Relaxed point defects in AuNa3Al4Si8O24 (P2)

Each is one defect in a periodic cell, named by the atoms that it adds and removes. Nearby atoms may have rearranged, and its site needn't be the most stable one. Unless it was free, the lattice is the bulk crystal's, which may come from another functional.

One O vacancy (Al8Au2Na6O47Si16, charge +2), loosely relaxed in r2SCAN:
79
Lattice="9.4653 0 -0.0208 1.5805 8.6225 -5.0097 -1.5805 8.6225 5.0097" pbc="T T T"
O 9.785 9.206 -4.329
O 7.305 8.676 -3.788
O 4.554 8.596 -3.726
O 2.086 7.893 -3.14
O 6.974 6.322 -2.705
O 2.08 10.652 -2.671
Si 3.654 7.813 -2.625
Al 0.959 9.201 -2.553
Al 5.537 5.1 -2.516
Na 0.794 6.012 -2.49
Na 5.609 10.361 -2.512
Si 7.484 7.81 -2.4
Si 2.677 12.121 -2.39
O 4.227 6.373 -2.289
O 4.278 3.67 -1.894
O 9.054 8.059 -1.925
O 4.239 12.22 -1.879
O 1.807 4.327 -1.298
O 6.537 8.563 -1.304
O 1.79 12.906 -1.286
O 8.438 4.287 -1.222
O 3.696 8.695 -1.236
O 8.41 12.942 -1.171
Au 9.382 11.08 -0.695
O 5.952 4.961 -0.615
O 1.212 9.297 -0.606
O 5.942 13.56 -0.623
O 6.084 2.213 -0.247
Si 7.526 5.155 -0.194
O 1.367 6.624 -0.229
O 6.044 10.815 -0.156
O 1.456 15.188 -0.219
Si 2.81 0.836 -0.109
Al 4.719 3.475 -0.053
Na 4.674 6.886 -0.065
Si 2.806 9.441 -0.093
Au 0.038 2.564 -0.018
Al -0.005 7.822 0.015
Al 4.7 12.078 0.042
Si 7.459 13.727 0.001
Na 4.666 15.522 0.041
Al 0.079 16.347 -0.02
Si 6.669 0.766 0.096
Si 1.92 5.158 0.098
O 8.112 6.605 0.075
Si 6.668 9.369 0.125
Si 1.959 13.714 0.133
O 3.341 2.301 0.245
O 3.315 10.902 0.238
O 8.12 15.16 0.213
O 3.463 5.028 0.637
O 8.232 9.199 0.613
O 3.519 13.559 0.62
O 5.765 8.484 1.194
O 0.985 13.026 1.232
O 1 4.476 1.292
O 7.6 4.495 1.343
O 2.976 8.561 1.273
O 7.637 12.861 1.341
O 5.07 3.755 1.872
O 0.488 8.009 1.888
O 5.137 12.254 1.907
Si 6.344 4.613 2.306
O 5.623 6.149 2.347
Si 2.034 7.875 2.412
O 0.572 10.678 2.351
Si 6.686 12.047 2.385
Al 3.681 5.011 2.524
Na -0.47 6.073 2.451
Al -0.751 9.445 2.487
Na 3.894 10.343 2.533
Si 6.005 7.778 2.635
O 7.201 10.546 2.593
Si 1.133 12.145 2.605
O 2.611 6.419 2.769
O 7.539 7.904 3.113
O 5.006 8.455 3.723
O 2.203 8.747 3.789
O -0.32 9.203 4.394

One O vacancy (Al8Au2Na6O47Si16, charge +1, atomic moments summing to 0.7 μB), loosely relaxed in r2SCAN:
79
Lattice="9.4653 0 -0.0208 1.5805 8.6225 -5.0097 -1.5805 8.6225 5.0097" pbc="T T T"
O 9.818 9.214 -4.34
O 7.335 8.629 -3.808
O 4.581 8.553 -3.748
O 2.11 7.901 -3.131
O 6.936 6.314 -2.704
O 2.22 10.57 -2.662
Si 3.672 7.815 -2.618
Al 5.514 5.09 -2.51
Na 0.894 5.993 -2.487
Al 0.959 9.215 -2.49
Na 5.624 10.359 -2.514
Si 7.512 7.782 -2.407
O 4.209 6.357 -2.281
Si 2.696 12.062 -2.342
O 4.283 3.665 -1.868
O 9.084 7.945 -1.943
O 4.257 12.234 -1.839
Au 8.872 10.91 -1.474
O 1.79 4.237 -1.254
O 6.576 8.577 -1.322
O 8.445 4.367 -1.232
O 3.792 8.684 -1.229
O 1.758 12.797 -1.248
O 8.454 13.228 -1.175
O 5.943 4.975 -0.617
O 1.305 9.145 -0.614
O 5.937 13.61 -0.607
O 6.083 2.218 -0.208
Si 7.512 5.227 -0.21
O 1.324 6.535 -0.194
O 6.081 10.846 -0.172
O 1.403 15.127 -0.225
Si 2.811 0.831 -0.11
Si 2.837 9.392 -0.099
Al 4.723 3.484 -0.024
Na 4.668 6.884 -0.032
Al 0.036 7.837 0.001
Si 7.453 13.828 0.013
Al 0.083 16.369 -0.004
Si 6.688 0.768 0.106
Au 9.272 2.583 0.061
Si 1.896 5.087 0.129
O 8.074 6.681 0.074
Si 6.716 9.399 0.098
Al 4.704 12.069 0.055
Si 1.908 13.651 0.142
Na 4.589 15.519 0.072
O 3.361 2.285 0.273
O 3.355 10.851 0.259
O 8.065 15.271 0.292
O 8.275 9.252 0.596
O 3.481 13.521 0.631
O 3.447 5.005 0.653
O 5.795 8.551 1.179
O 0.997 4.404 1.332
O 7.592 4.591 1.328
O 3.022 8.506 1.28
O 7.632 12.919 1.326
O 0.962 13.015 1.288
O 5.071 3.81 1.898
O 0.496 8.002 1.891
O 5.151 12.251 1.917
Si 6.348 4.689 2.312
O 5.561 6.225 2.29
Si 2.04 7.869 2.412
O 0.648 10.625 2.392
Si 6.714 12.097 2.385
Al 3.687 5.033 2.547
Na -0.447 6.052 2.482
Al -0.724 9.46 2.486
Na 3.891 10.339 2.539
Si 6.009 7.823 2.61
O 7.276 10.618 2.621
Si 1.138 12.11 2.632
O 2.571 6.4 2.79
O 7.541 7.918 3.106
O 5.021 8.516 3.697
O 2.215 8.744 3.789
O -0.312 9.191 4.399

One Al vacancy (Al7Au2Na6O48Si16, charge -3), relaxed in r2SCAN:
79
Lattice="9.4653 0 -0.0208 1.5805 8.6225 -5.0097 -1.5805 8.6225 5.0097" pbc="T T T"
O 9.882 9.254 -4.656
O 7.353 8.498 -3.842
O 4.558 8.599 -3.733
O 2.115 7.776 -3.266
O 8.35 10.527 -3.013
Si 8.153 12.081 -2.785
O 6.85 6.334 -2.692
Si 3.582 7.782 -2.665
Al 5.522 5.12 -2.517
Na 10.254 6.161 -2.527
Na 5.524 10.381 -2.518
Si 7.462 7.781 -2.369
O 4.196 6.334 -2.343
Si 2.891 12.081 -2.248
O 2.694 10.528 -2.019
O 4.261 3.684 -1.939
O 8.93 7.776 -1.768
O 4.418 12.441 -1.84
O 1.784 4.32 -1.375
O 1.895 13.006 -1.367
O 6.486 8.597 -1.3
O 8.426 4.448 -1.191
O 3.691 8.497 -1.192
O 8.386 12.691 -1.23
Au 9.575 10.989 -0.667
O 5.911 4.977 -0.614
O 6.029 13.634 -0.585
O 1.161 9.254 -0.377
O 5.973 2.285 -0.329
Si 2.774 9.581 -0.336
O 1.48 15.233 -0.34
O 6.148 10.916 -0.24
Si 2.811 0.811 -0.139
Al 4.663 3.532 -0.067
Si 7.46 5.172 -0.096
O 1.21 6.459 -0.079
Si 7.583 13.66 -0.106
Na 4.769 15.562 -0.059
Na 4.694 6.94 0.036
Al 9.413 7.827 -0.008
Al 4.801 12.153 0.043
Al 0.051 16.45 -0.016
Si 1.881 5.037 0.082
Si 6.652 9.433 0.114
Si 2.004 13.795 0.072
O 8.253 15.082 0.055
O 3.316 2.294 0.215
Si 6.688 0.958 0.31
O 7.984 6.611 0.316
O 3.492 10.908 0.305
Au -0.112 2.367 0.643
O 3.435 5.011 0.56
O 3.553 13.599 0.59
O 8.17 9.206 0.655
O 1.078 4.067 1.206
O 2.944 8.627 1.191
O 5.691 8.745 1.242
O 1.037 13.07 1.168
O 7.569 4.384 1.343
O 7.68 12.943 1.351
O 5.046 3.82 1.816
O 0.438 7.996 1.918
O 5.204 12.306 1.916
O 5.305 6.437 2.301
Si 2.029 7.913 2.311
O 0.579 10.694 2.312
Al 3.941 5.227 2.493
Na -0.791 6.113 2.503
Al 8.674 9.458 2.482
Na 3.941 10.303 2.493
Si 1.129 12.161 2.528
Si 6.755 12.161 2.458
O 2.578 6.437 2.685
Si 5.854 7.914 2.674
O 7.305 10.695 2.674
O 7.446 7.996 3.068
O 2.192 8.745 3.743
O 4.939 8.628 3.795
O -0.287 9.206 4.331

One Al vacancy (Al7Au2Na6O48Si16, charge -2, atomic moments summing to 0.9 μB), loosely relaxed in r2SCAN:
79
Lattice="9.4653 0 -0.0208 1.5805 8.6225 -5.0097 -1.5805 8.6225 5.0097" pbc="T T T"
O 7.369 8.558 -3.856
O 4.551 8.609 -3.699
O 2.105 7.794 -3.258
O 6.858 6.353 -2.715
Si 8.145 12.147 -2.675
Si 3.562 7.807 -2.64
Al 5.521 5.132 -2.516
Na 10.254 6.181 -2.529
Na 5.535 10.39 -2.518
O 2.604 10.619 -2.546
O 8.418 10.603 -2.541
Si 7.482 7.804 -2.39
Si 2.899 12.158 -2.364
O 4.191 6.358 -2.315
O 4.272 3.671 -1.933
O 4.415 12.411 -1.856
O 8.941 7.795 -1.778
O 1.797 4.351 -1.394
O 1.898 12.963 -1.372
O 6.492 8.602 -1.328
O 8.426 4.366 -1.161
O 3.671 8.569 -1.179
O 8.421 12.875 -1.192
O 5.93 4.959 -0.62
Au 9.653 11.007 -0.639
O 5.996 13.635 -0.576
O 1.217 9.235 -0.335
O 1.432 15.193 -0.332
O 6.016 2.25 -0.226
O 6.142 10.918 -0.224
Si 2.785 0.817 -0.097
Si 7.475 5.139 -0.085
O 1.314 6.559 -0.148
Si 2.802 9.416 -0.087
Si 7.545 13.726 -0.072
Al 4.672 3.53 -0.043
Si 1.92 5.111 0.043
Na 4.757 6.906 -0.036
Al 9.431 7.818 -0.028
Al 4.79 12.148 0.022
Na 4.711 15.524 0.015
Al 0.036 16.436 0.002
Si 6.66 0.803 0.082
Si 6.681 9.438 0.076
Si 1.989 13.76 0.063
O 8.153 15.175 0.12
O 3.321 2.298 0.201
O 3.442 10.868 0.196
O 8.25 0.619 0.315
O 8.036 6.571 0.305
Au 9.276 2.397 0.572
O 3.465 5.018 0.55
O 8.199 9.21 0.632
O 3.534 13.578 0.598
O 1.036 12.997 1.142
O 1.039 4.262 1.163
O 5.714 8.702 1.174
O 7.567 4.342 1.348
O 2.996 8.584 1.343
O 7.665 12.972 1.369
O 5.049 3.801 1.828
O 0.443 7.977 1.937
O 5.19 12.289 1.91
O 5.314 6.398 2.262
O 0.588 10.677 2.324
Si 2 7.858 2.412
Si 6.749 12.148 2.443
Al 3.944 5.21 2.493
Na 8.671 6.081 2.482
Al -0.789 9.447 2.503
Na 3.94 10.378 2.499
Si 1.134 12.15 2.541
Si 5.882 7.864 2.582
O 2.566 6.389 2.73
O 7.301 10.678 2.671
O 7.442 7.979 3.053
O 4.894 8.59 3.658
O 2.169 8.695 3.82
O -0.314 9.211 4.358

One Si vacancy (Al8Au2Na6O48Si15, charge -4), loosely relaxed in r2SCAN:
79
Lattice="9.4653 0 -0.0208 1.5805 8.6225 -5.0097 -1.5805 8.6225 5.0097" pbc="T T T"
O 9.997 9.115 -4.488
O 7.312 8.402 -3.931
O 4.516 8.66 -3.644
O 2.073 7.896 -3.036
O 8.657 9.956 -2.826
O 6.815 6.362 -2.678
Si 3.629 7.831 -2.551
Al 5.515 5.092 -2.485
Na 0.802 5.971 -2.479
Na 5.8 10.494 -2.547
Si 7.5 7.792 -2.421
Al 0.839 9.243 -2.448
O 2.242 10.522 -2.439
O 4.189 6.368 -2.286
Si 2.798 12.022 -2.328
O 4.305 3.675 -1.894
O 9.054 7.76 -1.871
Au 8.647 11.67 -1.856
O 4.316 12.197 -1.767
O 8.498 4.683 -1.484
O 1.799 4.268 -1.345
O 6.587 8.641 -1.33
O 1.893 12.939 -1.336
O 3.744 8.604 -1.105
O 8.736 13.511 -1.145
O 6.004 4.937 -0.654
O 1.222 9.107 -0.569
O 6.023 13.615 -0.597
Si 7.575 5.22 -0.225
O 6.081 10.876 -0.179
O 1.421 15.181 -0.16
Si 2.784 0.828 -0.086
O 5.921 2.206 -0.132
O 1.165 6.434 -0.104
Si 2.754 9.393 -0.052
Si 7.595 13.833 -0.104
Na 4.895 6.892 0.033
Al 9.399 7.786 0.031
Al 4.744 12.092 0.031
Na 4.728 15.422 -0.01
Al 0.036 16.372 -0.012
Al 4.744 3.571 0.103
Si 1.922 5.044 0.097
Si 6.733 9.454 0.105
Si 1.935 13.684 0.1
O 3.296 2.305 0.176
O 7.875 6.754 0.157
Au 8.743 2.609 0.315
O 3.342 10.835 0.312
Si 6.743 0.905 0.38
O 8.045 15.301 0.393
O 3.485 5.159 0.46
O 8.265 9.271 0.642
O 3.501 13.545 0.635
O 8.051 4.418 1.045
O 1.221 4.136 1.238
O 5.773 8.735 1.225
O 7.71 12.86 1.203
O 1.031 12.954 1.224
O 2.908 8.535 1.353
O 4.962 3.838 1.822
O 0.424 7.925 1.949
O 5.193 12.266 1.892
O 5.225 6.534 2.342
Si 6.785 12.191 2.339
O 0.673 10.602 2.386
Al 4.031 5.145 2.501
Na 8.547 5.973 2.495
Si 1.976 7.767 2.453
Al -0.763 9.469 2.531
Na 3.924 10.352 2.634
Si 1.173 12.096 2.605
Si 5.881 7.944 2.675
O 7.348 10.731 2.673
O 2.551 6.306 2.76
O 7.471 7.967 3.1
O 5.069 8.767 3.794
O 2.145 8.61 3.86
O -0.32 9.199 4.401

One Si vacancy (Al8Au2Na6O48Si15, charge -3, atomic moments summing to 0.8 μB), loosely relaxed in r2SCAN:
79
Lattice="9.4653 0 -0.0208 1.5805 8.6225 -5.0097 -1.5805 8.6225 5.0097" pbc="T T T"
O 9.993 9.101 -4.465
O 7.331 8.417 -3.901
O 4.529 8.613 -3.661
O 2.085 7.887 -3.041
O 8.697 10.039 -2.829
O 6.819 6.347 -2.673
Si 3.637 7.811 -2.551
Al 5.518 5.079 -2.475
Na 0.833 5.964 -2.467
Al 0.856 9.227 -2.475
Na 5.672 10.426 -2.532
O 2.221 10.534 -2.465
Si 7.501 7.771 -2.406
O 4.188 6.349 -2.255
Si 2.777 12.029 -2.323
Au 8.469 11.816 -2.05
O 4.315 3.661 -1.875
O 9.066 7.788 -1.886
O 4.31 12.226 -1.786
O 8.513 4.677 -1.49
O 1.834 4.272 -1.305
O 6.591 8.631 -1.327
O 1.832 12.879 -1.304
O 8.615 13.586 -1.229
O 3.752 8.618 -1.123
O 6.011 4.927 -0.632
O 1.223 9.137 -0.583
O 5.987 13.632 -0.583
Si 7.591 5.21 -0.224
O 6.091 10.88 -0.206
O 1.408 15.158 -0.177
Si 2.791 0.82 -0.083
O 5.96 2.209 -0.122
O 1.247 6.462 -0.097
Si 2.761 9.398 -0.063
Si 7.552 13.865 -0.087
Na 4.867 6.887 0.041
Al 9.426 7.799 0.023
Al 4.74 12.093 0.032
Na 4.679 15.453 0.013
Al 0.041 16.368 -0.012
Al 4.769 3.54 0.093
Si 1.947 5.044 0.134
O 7.921 6.742 0.143
Si 6.729 9.451 0.105
Si 1.928 13.67 0.114
O 3.325 2.288 0.228
Au 8.821 2.606 0.226
O 3.351 10.841 0.291
Si 6.756 0.886 0.366
O 8.052 15.299 0.423
O 3.52 5.057 0.568
O 8.27 9.289 0.624
O 3.492 13.536 0.639
O 8.042 4.395 1.051
O 5.773 8.738 1.227
O 7.71 12.844 1.174
O 1.018 12.958 1.247
O 1.184 4.175 1.261
O 2.914 8.54 1.34
O 5.033 3.792 1.892
O 0.425 7.943 1.938
O 5.196 12.261 1.89
O 5.2 6.529 2.327
Si 6.79 12.187 2.329
Si 1.977 7.785 2.444
O 0.674 10.606 2.403
Al 3.997 5.157 2.529
Na 8.587 5.992 2.487
Al -0.758 9.466 2.526
Na 3.935 10.344 2.623
Si 1.179 12.094 2.623
Si 5.879 7.931 2.671
O 7.355 10.729 2.668
O 2.529 6.317 2.763
O 7.467 7.96 3.102
O 2.155 8.635 3.846
O 5.069 8.749 3.799
O -0.317 9.197 4.407

One interstitial O atom (Al8Au2Na6O49Si16, charge -2), loosely relaxed in r2SCAN:
81
Lattice="9.4653 0 -0.0208 1.5805 8.6225 -5.0097 -1.5805 8.6225 5.0097" pbc="T T T"
O 9.843 9.141 -4.365
O 7.472 8.669 -3.854
O 4.53 8.611 -3.719
O 2.06 7.951 -3.095
O 6.855 6.451 -2.697
Si 3.612 7.826 -2.607
O 2.195 10.673 -2.625
Si 8.274 12.143 -2.647
Al 5.574 5.139 -2.513
Na 10.104 5.983 -2.499
Al 10.258 9.392 -2.55
Na 5.627 10.346 -2.532
Si 7.494 7.911 -2.428
O 8.863 10.667 -2.436
Si 2.756 12.147 -2.367
O 4.18 6.368 -2.292
O 4.263 3.687 -1.869
O 9.068 7.946 -1.906
O 4.306 12.316 -1.883
O 8.489 4.558 -1.363
O 1.821 4.37 -1.306
O 6.642 8.694 -1.269
O 1.822 12.941 -1.292
O 3.775 8.669 -1.203
O 8.419 12.994 -1.24
O 7.675 2.28 -1.059
O 5.971 4.935 -0.628
O 1.286 9.209 -0.646
O 5.955 13.609 -0.597
O 6.067 10.91 -0.298
Si 7.544 5.093 -0.156
O 1.409 6.605 -0.194
O 1.374 15.202 -0.204
Si 2.757 0.837 -0.109
Au 0.162 2.588 -0.069
Na 4.87 6.912 -0.053
Si 2.82 9.433 -0.117
Si 6.79 1.016 -0.047
O 5.592 2.107 -0.035
Al 4.609 3.539 0.027
Al 0.011 7.749 -0.036
Au 9.408 11.178 -0.018
Al 4.754 12.137 0.016
Si 7.5 13.663 -0.023
Na 4.871 15.611 0.007
Al 9.429 16.391 0.005
Si 1.958 5.153 0.121
Si 1.962 13.76 0.12
O 3.086 2.37 0.224
O 8.124 6.532 0.234
Si 6.781 9.559 0.231
O 3.354 10.904 0.205
O 8.13 15.113 0.232
O 8.357 9.07 0.534
O 3.509 5.013 0.622
O 3.515 13.616 0.61
O 5.758 8.631 1.147
O 1.024 13.031 1.248
O 7.624 4.292 1.278
O 1.035 4.447 1.276
O 2.949 8.608 1.305
O 7.549 12.845 1.361
O 5.125 3.718 1.919
O 0.483 7.937 1.927
O 5.108 12.27 1.884
O 7.309 10.493 1.953
O 5.31 6.374 2.272
Si 2.033 7.852 2.43
Al -0.761 9.341 2.443
O 0.587 10.671 2.4
Al 3.963 5.155 2.545
Na 8.647 6.038 2.489
Si 5.872 7.842 2.58
Na 3.869 10.392 2.575
Si 6.599 11.886 2.57
Si 1.141 12.157 2.636
O 2.614 6.405 2.766
O 7.431 7.945 3.094
O 4.933 8.577 3.682
O 2.164 8.746 3.804
O -0.335 9.137 4.337

One interstitial O atom (Al8Au2Na6O49Si16, charge -1, atomic moments summing to 0.9 μB), loosely relaxed in r2SCAN:
81
Lattice="9.4653 0 -0.0208 1.5805 8.6225 -5.0097 -1.5805 8.6225 5.0097" pbc="T T T"
O 9.84 9.127 -4.351
O 7.442 8.648 -3.866
O 4.532 8.624 -3.71
O 2.058 7.945 -3.09
O 6.888 6.383 -2.748
Si 8.281 12.146 -2.652
Si 3.614 7.832 -2.606
Na 5.608 10.366 -2.563
O 2.189 10.654 -2.601
Al 5.555 5.131 -2.523
Na 10.185 6.007 -2.517
Si 7.501 7.838 -2.471
Al 10.253 9.383 -2.525
O 8.85 10.66 -2.449
Si 2.763 12.129 -2.352
O 4.196 6.378 -2.298
O 4.29 3.71 -1.879
O 9.044 7.946 -1.899
O 4.319 12.291 -1.884
O 1.811 4.312 -1.31
O 8.508 4.564 -1.31
O 6.566 8.596 -1.349
O 1.829 12.945 -1.297
O 3.763 8.665 -1.194
O 8.427 12.995 -1.249
O 7.586 2.302 -0.924
O 5.974 4.939 -0.63
O 1.257 9.195 -0.626
O 5.954 13.601 -0.63
O 6.117 10.879 -0.274
O 1.35 6.564 -0.191
O 1.399 15.215 -0.207
Si 2.773 0.84 -0.105
O 5.597 2.092 -0.101
Si 7.527 5.135 -0.13
Si 2.803 9.425 -0.111
Si 7.499 13.712 -0.076
Si 6.762 0.949 -0.01
Au 0.037 2.559 0.007
Al 4.612 3.555 0.009
Na 4.796 6.898 -0.03
Al 9.454 7.77 -0.032
Au 9.394 11.198 0.003
Al 4.764 12.118 0.007
Na 4.83 15.576 -0.024
Al 9.455 16.399 0
Si 1.94 5.121 0.108
Si 6.711 9.431 0.066
Si 1.972 13.762 0.118
O 3.133 2.366 0.223
O 3.366 10.889 0.203
O 8.136 15.15 0.188
O 8.07 6.587 0.255
O 3.497 5.011 0.607
O 8.268 9.153 0.55
O 3.524 13.591 0.609
O 5.763 8.686 1.172
O 7.64 4.309 1.284
O 1.036 4.369 1.252
O 2.945 8.587 1.301
O 7.549 12.934 1.328
O 1.024 13.046 1.25
O 5.139 3.714 1.89
O 0.463 7.961 1.907
O 5.14 12.256 1.889
O 5.318 6.383 2.245
O 7.523 10.677 2.338
Si 2.017 7.842 2.421
O 0.716 10.632 2.373
Al 3.958 5.158 2.518
Na 8.65 6.049 2.506
Al -0.719 9.382 2.473
Na 3.875 10.375 2.538
Si 6.674 12.038 2.499
Si 5.892 7.84 2.58
Si 1.17 12.148 2.623
O 2.587 6.385 2.743
O 7.448 7.978 3.091
O 4.943 8.566 3.681
O 2.151 8.708 3.813
O -0.344 9.2 4.371

One interstitial Na atom (Al8Au2Na7O48Si16, charge +1), loosely relaxed in r2SCAN:
81
Lattice="9.4653 0 -0.0208 1.5805 8.6225 -5.0097 -1.5805 8.6225 5.0097" pbc="T T T"
O 9.73 9.128 -4.386
O 7.271 8.487 -3.797
O 4.577 8.499 -3.727
O 2.056 7.979 -3.14
O 2.196 10.681 -2.766
O 6.942 6.278 -2.591
Si 3.606 7.793 -2.618
Si 8.307 12.18 -2.629
Al 5.534 5.086 -2.491
Na 0.839 6.102 -2.528
Al 0.825 9.433 -2.508
Na 5.527 10.328 -2.5
O 8.895 10.698 -2.428
Si 2.771 12.142 -2.439
O 4.165 6.333 -2.278
Si 7.485 7.76 -2.346
O 4.337 3.649 -1.895
O 9.051 7.993 -1.909
O 4.328 12.285 -1.924
O 1.894 4.421 -1.332
O 6.55 8.581 -1.29
O 1.855 12.926 -1.343
O 8.489 4.388 -1.217
O 3.77 8.675 -1.24
O 8.456 13.033 -1.243
O 1.282 9.244 -0.657
O 5.972 4.898 -0.607
O 5.969 13.612 -0.642
Na 1.167 2.681 -0.284
O 5.824 2.034 -0.218
O 1.421 6.655 -0.203
O 6.147 10.905 -0.228
O 1.429 15.186 -0.228
Si 2.838 0.714 -0.107
Au 8.24 2.504 -0.056
Si 7.503 5.205 -0.131
Si 2.835 9.434 -0.136
Si 7.521 13.787 -0.14
Al 4.683 3.463 0.01
Na 4.777 6.903 -0.027
Al 0.036 7.844 -0.016
Au 0.004 11.205 0.019
Al 4.759 12.121 -0.031
Na 4.683 15.443 -0.012
Al 0.058 16.392 -0.026
Si 6.546 0.623 0.088
Si 2.009 5.218 0.111
O 8.106 6.644 0.145
Si 6.701 9.442 0.101
Si 1.998 13.728 0.074
O 3.268 2.234 0.232
O 3.396 10.892 0.183
O 8.128 15.227 0.153
O 3.552 4.972 0.597
O 8.262 9.225 0.6
O 3.539 13.566 0.614
O 1.065 4.405 1.178
O 5.758 8.699 1.211
O 1.048 13.014 1.208
O 7.633 4.462 1.343
O 2.972 8.594 1.269
O 7.66 13.028 1.3
O 5.174 3.639 1.867
O 0.485 8.009 1.884
O 5.195 12.263 1.883
O 5.371 6.33 2.219
Si 6.762 12.171 2.329
Si 2.047 7.827 2.37
Al 3.974 5.124 2.478
Na -0.705 6.083 2.497
Al -0.748 9.403 2.493
Na 3.975 10.334 2.468
O 0.618 10.699 2.492
Si 5.922 7.788 2.569
O 7.407 10.725 2.565
Si 1.211 12.182 2.605
O 2.597 6.356 2.663
O 7.472 7.989 3.078
O 4.93 8.458 3.68
O 2.21 8.644 3.79
O -0.308 9.162 4.395

One interstitial Al atom (Al9Au2Na6O48Si16, charge +3), loosely relaxed in r2SCAN:
81
Lattice="9.4653 0 -0.0208 1.5805 8.6225 -5.0097 -1.5805 8.6225 5.0097" pbc="T T T"
O 9.768 9.201 -4.393
O 7.257 8.625 -3.777
O 4.576 8.459 -3.624
O 2.02 7.947 -3.103
O 6.921 6.335 -2.663
O 2.219 10.603 -2.672
Si 8.335 12.163 -2.636
Al 5.541 5.119 -2.544
Na 10.2 6.079 -2.489
Si 3.557 7.742 -2.548
Al 0.801 9.406 -2.466
Na 5.566 10.338 -2.477
Si 7.449 7.811 -2.355
O 8.913 10.688 -2.419
Si 2.791 12.067 -2.385
O 4.105 6.266 -2.264
O 4.345 3.614 -1.927
O 9.019 8.004 -1.909
O 4.349 12.272 -1.933
O 1.871 13.007 -1.424
O 8.499 4.359 -1.256
O 6.503 8.576 -1.273
O 8.486 13.059 -1.274
O 1.915 4.329 -1.209
O 3.717 8.592 -1.159
O 5.993 4.915 -0.663
O 5.976 13.61 -0.677
O 1.242 9.23 -0.612
Al 1.516 2.662 -0.387
O 6.024 2.172 -0.227
Si 7.517 5.184 -0.154
O 1.346 6.612 -0.163
O 6.123 10.926 -0.23
Si 7.531 13.785 -0.169
O 1.394 15.247 -0.242
Au 8.612 2.528 -0.088
Si 2.808 9.439 -0.105
Al 4.747 12.141 -0.057
Si 2.867 0.55 -0.04
Al 4.809 3.533 -0.029
Na 4.887 6.906 -0.039
Al 9.441 7.848 -0.033
Au 0.156 11.196 0.012
Si 1.991 13.789 0.022
Na 4.844 15.431 0.038
Al -0.005 16.398 0.031
Si 6.578 0.698 0.104
O 8.079 6.631 0.147
Si 6.659 9.462 0.103
O 3.364 10.917 0.137
O 3.207 2.171 0.169
O 8.075 15.247 0.161
Si 2.073 5.277 0.254
O 3.636 4.945 0.565
O 8.231 9.248 0.571
O 3.521 13.617 0.564
O 1.211 4.062 1.041
O 5.731 8.714 1.227
O 1.027 13.028 1.163
O 7.656 4.391 1.284
O 2.908 8.682 1.349
O 7.684 12.995 1.258
O 5.167 12.329 1.834
O 5.2 3.632 1.854
O 0.413 8.052 1.904
O 5.357 6.36 2.252
Si 1.976 7.784 2.33
Si 6.727 12.175 2.257
O 2.47 6.244 2.355
Al 8.612 9.409 2.404
Na 4.084 10.357 2.423
Al 4.024 5.091 2.457
Na 8.583 6.109 2.503
O 7.265 10.683 2.476
Si 5.891 7.826 2.598
Si 1.234 12.248 2.571
O 0.444 10.818 2.745
O 7.449 8.056 3.127
O 4.907 8.502 3.716
O 2.156 8.432 3.843
O -0.313 9.32 4.532

One interstitial Al atom (Al9Au2Na6O48Si16, charge +2, atomic moments summing to 0.8 μB), loosely relaxed in r2SCAN:
81
Lattice="9.4653 0 -0.0208 1.5805 8.6225 -5.0097 -1.5805 8.6225 5.0097" pbc="T T T"
O 9.716 9.048 -4.334
O 7.212 8.695 -3.759
O 4.556 8.456 -3.622
O 2.019 7.922 -3.081
O 6.851 6.399 -2.722
Si 8.351 12.148 -2.683
Al 5.554 5.128 -2.556
O 2.258 10.588 -2.607
Na 10.162 6.053 -2.484
Si 3.554 7.732 -2.537
Al 0.804 9.389 -2.493
Na 5.549 10.331 -2.486
Si 7.423 7.842 -2.363
O 8.923 10.676 -2.449
Si 2.804 12.068 -2.375
O 4.104 6.256 -2.255
O 4.357 3.605 -1.922
O 8.989 7.995 -1.89
O 4.362 12.278 -1.919
O 8.503 4.631 -1.442
O 1.871 12.994 -1.409
O 8.497 13.04 -1.322
O 1.948 4.355 -1.195
O 6.492 8.577 -1.249
O 3.713 8.577 -1.144
O 6.018 4.92 -0.685
O 5.988 13.598 -0.684
O 1.229 9.225 -0.614
Al 1.484 2.686 -0.39
O 6.058 2.184 -0.236
Si 7.563 5.19 -0.201
O 6.103 10.914 -0.244
Si 7.55 13.736 -0.193
O 1.379 15.228 -0.234
O 1.347 6.625 -0.149
Si 2.796 9.444 -0.108
Al 4.752 12.142 -0.051
Si 2.849 0.542 -0.046
Au 8.674 2.532 -0.046
Al 4.839 3.547 -0.045
Na 4.927 6.902 -0.044
Al 9.423 7.846 -0.018
Au 0.139 11.186 0.006
Si 1.988 13.78 0.031
Na 4.87 15.445 0.026
Al 9.438 16.387 0.022
Si 6.597 0.704 0.123
Si 6.651 9.467 0.126
O 3.365 10.917 0.145
O 3.177 2.162 0.166
O 8.06 6.646 0.203
O 8.096 15.183 0.157
Si 2.089 5.297 0.27
O 3.66 4.963 0.565
O 8.219 9.254 0.601
O 3.523 13.62 0.558
O 1.245 4.126 1.099
O 7.663 4.384 1.242
O 5.711 8.714 1.238
O 7.716 12.893 1.188
O 1.042 13.017 1.178
O 2.894 8.702 1.355
O 5.206 3.622 1.835
O 5.174 12.349 1.821
O 0.409 8.054 1.916
O 5.347 6.359 2.256
Si 1.973 7.795 2.336
Si 6.739 12.206 2.279
O 2.489 6.261 2.361
Na 4.122 10.358 2.424
Al 4.027 5.087 2.456
Na 8.576 6.097 2.499
Al 8.592 9.415 2.455
O 7.211 10.682 2.476
Si 5.874 7.824 2.61
Si 1.239 12.248 2.591
O 0.439 10.827 2.738
O 7.427 8.038 3.13
O 4.892 8.493 3.734
O 2.167 8.432 3.85
O -0.306 9.237 4.484
